Relaxed structures from a DFT study of the fcc Cu(111) / 4 atomic planes of rock-salt HfN(001) / fcc Cu(111) junction

They can include metastable forms and reference structures, such as a clean host or a free molecule. Learned potentials proposed many of the starting structures, and made any amorphous part.

The stack (Cu151Hf32N32), relaxed in r2SCAN under constraints:
215
Lattice="9.0945 0 0 0.2338 9.09 0 0 0 42" pbc="T T F"
Cu 7.633 0.348 6.5
Cu 0.979 0.954 6.5
Cu 3.42 1.56 6.5
Cu 5.861 2.166 6.5
Cu 8.302 2.772 6.5
Cu 1.648 3.378 6.5
Cu 4.089 3.984 6.5
Cu 6.53 4.59 6.5
Cu 8.97 5.196 6.5
Cu 2.317 5.802 6.5
Cu 4.758 6.408 6.5
Cu 7.198 7.014 6.5
Cu 0.545 7.62 6.5
Cu 2.985 8.226 6.5
Cu 5.426 8.832 6.5
Cu 3.799 0.158 8.568
Cu 6.24 0.764 8.568
Cu 8.681 1.37 8.568
Cu 2.027 1.976 8.568
Cu 4.468 2.582 8.568
Cu 6.909 3.188 8.568
Cu 0.255 3.794 8.568
Cu 2.696 4.4 8.568
Cu 5.137 5.006 8.568
Cu 7.578 5.612 8.568
Cu 0.924 6.218 8.568
Cu 3.365 6.824 8.568
Cu 5.805 7.43 8.568
Cu 8.246 8.036 8.568
Cu 1.592 8.642 8.568
Cu 2.397 0.567 10.586
Cu 4.885 1.159 10.588
Cu 7.3 1.777 10.626
Cu 3.053 3.038 10.588
Cu 5.503 3.593 10.627
Cu 7.93 4.193 10.649
Cu 1.291 4.804 10.646
Cu 3.734 5.436 10.627
Cu 8.607 6.618 10.623
Cu 1.952 7.234 10.604
Cu 6.84 8.442 10.645
Cu 9.285 9.041 10.605
Cu 0.624 2.396 10.66
Cu 6.165 6.004 10.65
Cu 4.414 7.837 10.66
Cu 3.504 1.647 12.476
Cu 7.69 0.358 12.669
Cu 1.002 0.947 12.664
Cu 5.914 2.198 12.678
Cu 4.115 4.043 12.678
Cu 8.977 5.184 12.686
Cu 2.321 5.866 12.667
Cu 7.179 7.029 12.686
Cu 0.53 7.613 12.674
Cu 2.971 8.257 12.662
Cu 8.313 2.777 12.762
Cu 1.692 3.353 12.806
Cu 6.524 4.591 12.754
Cu 4.755 6.425 12.764
Cu 5.397 8.882 12.8
Cu 2.681 0.845 14.445
Cu 6.466 0.838 14.688
Cu 4.46 2.587 14.664
Cu 2.763 4.637 14.688
Cu 8.899 1.418 14.834
Cu 0.219 3.837 14.823
Cu 7.551 5.601 14.761
Cu 0.872 6.156 14.773
Cu 3.403 7.057 14.836
Cu 5.833 7.407 14.821
Cu 8.168 8.001 14.773
Cu 1.348 8.42 14.877
Cu 6.919 3.21 14.963
Cu 5.145 5.031 14.968
Cu 4.447 0.225 15.729
Cu 2.097 2.629 15.725
Hf 6.771 0.337 17.424
Hf 4.557 2.679 17.413
Hf 2.268 4.95 17.424
Hf 6.869 4.93 17.438
Hf 9.167 7.173 17.407
Hf 2.133 0.321 17.458
Hf 9.007 2.647 17.482
Hf 4.641 7.129 17.479
N 4.441 0.369 17.688
N 8.995 0.375 17.672
N 2.245 2.625 17.685
N 6.777 2.639 17.654
N 4.572 4.901 17.654
N 9.12 4.912 17.669
N 2.368 7.174 17.672
N 6.904 7.181 17.67
N 2.18 0.365 19.724
N 6.724 0.366 19.693
N 4.509 2.634 19.709
N 9.064 2.638 19.714
N 2.299 4.905 19.698
N 6.846 4.91 19.691
N 4.63 7.184 19.712
N 9.182 7.187 19.686
Hf 4.467 0.362 19.809
Hf 8.986 0.355 19.847
Hf 2.238 2.648 19.807
Hf 6.787 2.643 19.848
Hf 4.578 4.91 19.847
Hf 9.114 4.923 19.848
Hf 2.347 7.169 19.846
Hf 6.916 7.178 19.848
Hf 2.174 0.359 22.087
Hf 6.73 0.359 22.069
Hf 4.518 2.642 22.087
Hf 9.054 2.643 22.071
Hf 2.29 4.911 22.072
Hf 6.855 4.915 22.061
Hf 4.637 7.177 22.07
Hf 9.166 7.171 22.061
N 4.446 0.369 22.18
N 9.006 0.365 22.203
N 2.243 2.63 22.179
N 6.78 2.635 22.202
N 4.569 4.905 22.199
N 9.123 4.902 22.216
N 2.358 7.186 22.203
N 6.895 7.185 22.214
N 6.718 0.373 24.239
N 9.072 2.626 24.245
N 2.307 4.898 24.243
N 6.85 4.91 24.235
N 4.622 7.195 24.243
N 9.177 7.177 24.23
N 2.179 0.368 24.256
N 4.51 2.637 24.253
Hf 8.988 0.356 24.434
Hf 6.792 2.646 24.436
Hf 4.584 4.919 24.433
Hf 2.354 7.17 24.439
Hf 4.47 0.351 24.499
Hf 2.232 2.649 24.505
Hf 9.105 4.921 24.479
Hf 6.909 7.172 24.471
Cu 1.823 0.132 26.74
Cu 4.887 3.122 26.846
Cu 9.12 1.955 26.889
Cu 3.12 4.958 26.943
Cu 3.817 7.384 26.944
Cu 6.678 1.32 26.985
Cu 7.334 3.748 27.032
Cu 5.565 5.554 27.046
Cu 8.012 6.179 27.05
Cu 1.368 6.794 27.049
Cu 4.239 0.703 27.142
Cu 0.676 4.372 27.101
Cu 6.256 7.98 27.08
Cu 8.699 8.611 27.06
Cu 2.45 2.535 27.152
Cu 0.441 0.559 29.026
Cu 2.422 7.847 29.036
Cu 2.846 1.14 29.136
Cu 5.299 1.772 29.087
Cu 7.749 2.35 29.069
Cu 1.06 2.969 29.132
Cu 3.536 3.585 29.08
Cu 5.953 4.168 29.09
Cu 8.382 4.782 29.122
Cu 1.755 5.395 29.109
Cu 4.173 6.007 29.078
Cu 6.621 6.587 29.12
Cu 9.069 7.21 29.123
Cu 4.859 8.401 29.131
Cu 7.3 9.032 29.114
Cu 8.12 0.955 31.144
Cu 2.787 6.425 31.147
Cu 1.024 8.238 31.138
Cu 5.664 0.355 31.164
Cu 1.45 1.562 31.169
Cu 3.896 2.173 31.157
Cu 6.342 2.772 31.153
Cu 8.77 3.381 31.171
Cu 2.125 3.987 31.161
Cu 4.56 4.598 31.154
Cu 6.998 5.195 31.17
Cu 0.348 5.801 31.169
Cu 5.23 7.011 31.171
Cu 7.667 7.621 31.171
Cu 3.459 8.831 31.17
Cu 1.826 0.159 33.218
Cu 4.267 0.765 33.218
Cu 6.708 1.371 33.218
Cu 0.054 1.977 33.218
Cu 2.495 2.583 33.218
Cu 4.935 3.189 33.218
Cu 7.376 3.795 33.218
Cu 0.723 4.401 33.218
Cu 3.163 5.007 33.218
Cu 5.604 5.613 33.218
Cu 8.045 6.219 33.218
Cu 1.391 6.825 33.218
Cu 3.832 7.431 33.218
Cu 6.273 8.037 33.218
Cu 8.714 8.643 33.218
Cu 0.433 0.574 35.286
Cu 2.874 1.18 35.286
Cu 5.315 1.786 35.286
Cu 7.756 2.392 35.286
Cu 1.102 2.998 35.286
Cu 3.543 3.604 35.286
Cu 5.983 4.21 35.286
Cu 8.424 4.816 35.286
Cu 1.77 5.422 35.286
Cu 4.211 6.028 35.286
Cu 6.652 6.634 35.286
Cu 9.093 7.24 35.286
Cu 2.439 7.846 35.286
Cu 4.88 8.452 35.286
Cu 7.321 9.058 35.286

One of the parted halves (Cu75Hf32N32), relaxed in r2SCAN with the first 30 atoms held:
139
Lattice="9.0945 0 0 0.2338 9.09 0 0 0 42" pbc="T T F"
Cu 7.633 0.348 6.5
Cu 0.979 0.954 6.5
Cu 3.42 1.56 6.5
Cu 5.861 2.166 6.5
Cu 8.302 2.772 6.5
Cu 1.648 3.378 6.5
Cu 4.089 3.984 6.5
Cu 6.53 4.59 6.5
Cu 8.97 5.196 6.5
Cu 2.317 5.802 6.5
Cu 4.758 6.408 6.5
Cu 7.198 7.014 6.5
Cu 0.545 7.62 6.5
Cu 2.985 8.226 6.5
Cu 5.426 8.832 6.5
Cu 3.799 0.158 8.568
Cu 6.24 0.764 8.568
Cu 8.681 1.37 8.568
Cu 2.027 1.976 8.568
Cu 4.468 2.582 8.568
Cu 6.909 3.188 8.568
Cu 0.255 3.794 8.568
Cu 2.696 4.4 8.568
Cu 5.137 5.006 8.568
Cu 7.578 5.612 8.568
Cu 0.924 6.218 8.568
Cu 3.365 6.824 8.568
Cu 5.805 7.43 8.568
Cu 8.246 8.036 8.568
Cu 1.592 8.642 8.568
Cu 2.406 0.567 10.622
Cu 4.842 1.18 10.629
Cu 7.28 1.78 10.613
Cu 0.633 2.381 10.621
Cu 3.057 3 10.636
Cu 5.508 3.6 10.614
Cu 7.948 4.206 10.623
Cu 3.738 5.421 10.612
Cu 6.172 6.03 10.621
Cu 8.618 6.615 10.649
Cu 1.969 7.239 10.611
Cu 4.405 7.847 10.622
Cu 6.853 8.438 10.633
Cu 9.29 9.054 10.612
Cu 1.283 4.807 10.653
Cu 7.659 0.381 12.667
Cu 1.027 0.973 12.674
Cu 3.44 1.601 12.694
Cu 5.89 2.2 12.682
Cu 8.337 2.797 12.651
Cu 1.633 3.395 12.742
Cu 4.114 4.016 12.663
Cu 6.545 4.639 12.66
Cu 2.338 5.834 12.655
Cu 4.772 6.46 12.679
Cu 7.22 7.014 12.729
Cu 0.571 7.648 12.656
Cu 3.018 8.258 12.689
Cu 5.461 8.865 12.687
Cu 8.954 5.179 12.78
Cu 6.994 3.282 14.648
Cu 8.746 1.431 14.674
Cu 2.73 4.431 14.694
Cu 5.173 5.072 14.698
Cu 0.934 6.241 14.677
Cu 8.275 8.094 14.714
Cu 3.845 0.207 14.757
Cu 6.297 0.839 14.799
Cu 4.531 2.641 14.777
Cu 3.381 6.861 14.782
Cu 5.825 7.499 14.805
Cu 1.627 8.669 14.763
Cu 2.089 2 14.853
Cu 7.584 5.696 15.08
Cu 0.321 3.817 15.192
Hf 0.371 1.37 17.278
Hf 4.903 1.369 17.301
Hf 2.712 3.649 17.288
Hf 7.226 3.647 17.283
Hf 0.496 5.949 17.299
Hf 5.021 5.942 17.286
Hf 2.826 8.21 17.302
Hf 7.349 8.209 17.289
N 0.418 3.666 17.532
N 7.316 5.918 17.541
N 2.625 1.397 17.56
N 7.181 1.38 17.559
N 4.97 3.653 17.56
N 2.763 5.934 17.563
N 0.542 8.208 17.562
N 5.094 8.192 17.563
N 0.363 1.388 19.585
N 4.909 1.381 19.584
N 2.695 3.659 19.586
N 7.244 3.656 19.587
N 0.484 5.931 19.59
N 5.033 5.928 19.585
N 2.816 8.205 19.585
N 7.361 8.199 19.585
Hf 2.634 1.387 19.727
Hf 7.186 1.383 19.724
Hf 0.421 3.657 19.708
Hf 4.971 3.656 19.725
Hf 2.759 5.931 19.726
Hf 7.305 5.927 19.714
Hf 0.54 8.206 19.726
Hf 5.09 8.199 19.73
Hf 0.364 1.383 21.926
Hf 4.914 1.385 21.92
Hf 2.698 3.657 21.925
Hf 7.244 3.656 21.929
Hf 0.483 5.93 21.928
Hf 5.028 5.929 21.924
Hf 2.813 8.201 21.92
Hf 7.362 8.203 21.924
N 2.639 1.384 22.009
N 7.187 1.386 22.007
N 0.423 3.656 21.985
N 4.972 3.658 22.009
N 2.754 5.928 22.009
N 7.303 5.93 21.992
N 0.54 8.201 22.009
N 5.088 8.202 22.013
Hf 2.635 1.387 24.104
Hf 7.19 1.387 24.104
Hf 0.421 3.658 24.095
Hf 4.974 3.658 24.105
Hf 2.752 5.927 24.106
Hf 7.306 5.927 24.097
Hf 0.538 8.2 24.106
Hf 5.091 8.2 24.105
N 0.366 1.385 24.273
N 4.911 1.383 24.267
N 2.697 3.657 24.272
N 7.244 3.656 24.276
N 0.483 5.929 24.275
N 5.03 5.929 24.271
N 2.815 8.203 24.267
N 7.361 8.201 24.271

One of the parted halves (Cu75), relaxed in r2SCAN with the first 30 atoms held:
75
Lattice="9.0945 0 0 0.2338 9.09 0 0 0 42" pbc="T T F"
Cu 7.281 0.053 33.092
Cu 0.627 0.659 33.092
Cu 3.068 1.265 33.092
Cu 5.508 1.871 33.092
Cu 7.949 2.477 33.092
Cu 1.295 3.083 33.092
Cu 3.736 3.689 33.092
Cu 6.177 4.295 33.092
Cu 8.618 4.901 33.092
Cu 1.964 5.507 33.092
Cu 4.405 6.113 33.092
Cu 6.846 6.719 33.092
Cu 0.192 7.325 33.092
Cu 2.633 7.931 33.092
Cu 5.073 8.537 33.092
Cu 5.888 0.468 35.159
Cu 8.328 1.074 35.159
Cu 1.675 1.68 35.159
Cu 4.115 2.286 35.159
Cu 6.556 2.892 35.159
Cu 8.997 3.498 35.159
Cu 2.343 4.104 35.159
Cu 4.784 4.71 35.159
Cu 7.225 5.316 35.159
Cu 0.571 5.922 35.159
Cu 3.012 6.528 35.159
Cu 5.453 7.134 35.159
Cu 7.894 7.74 35.159
Cu 1.24 8.346 35.159
Cu 3.681 8.952 35.159
Cu 7.242 0.022 26.928
Cu 0.589 0.628 26.926
Cu 3.03 1.234 26.926
Cu 5.472 1.84 26.925
Cu 7.912 2.446 26.927
Cu 1.257 3.052 26.927
Cu 3.698 3.658 26.925
Cu 6.139 4.264 26.927
Cu 8.579 4.871 26.929
Cu 1.926 5.475 26.923
Cu 4.366 6.082 26.924
Cu 6.807 6.688 26.929
Cu 9.248 7.295 26.928
Cu 2.594 7.9 26.925
Cu 5.036 8.506 26.926
Cu 5.849 0.439 28.972
Cu 8.292 1.046 28.973
Cu 1.637 1.651 28.972
Cu 4.08 2.258 28.972
Cu 6.519 2.865 28.972
Cu 8.96 3.471 28.973
Cu 2.306 4.074 28.972
Cu 4.746 4.682 28.972
Cu 7.187 5.288 28.973
Cu 0.536 5.894 28.972
Cu 2.974 6.498 28.971
Cu 5.415 7.105 28.973
Cu 7.856 7.712 28.974
Cu 1.202 8.317 28.972
Cu 3.642 8.923 28.972
Cu 2.015 0.246 31.032
Cu 4.457 0.851 31.032
Cu 6.898 1.458 31.032
Cu 0.244 2.065 31.032
Cu 2.686 2.668 31.032
Cu 5.126 3.275 31.033
Cu 7.566 3.882 31.032
Cu 0.913 4.488 31.033
Cu 3.353 5.092 31.033
Cu 5.794 5.7 31.033
Cu 8.236 6.305 31.032
Cu 1.582 6.911 31.031
Cu 4.021 7.517 31.032
Cu 6.464 8.124 31.033
Cu 8.905 8.731 31.032
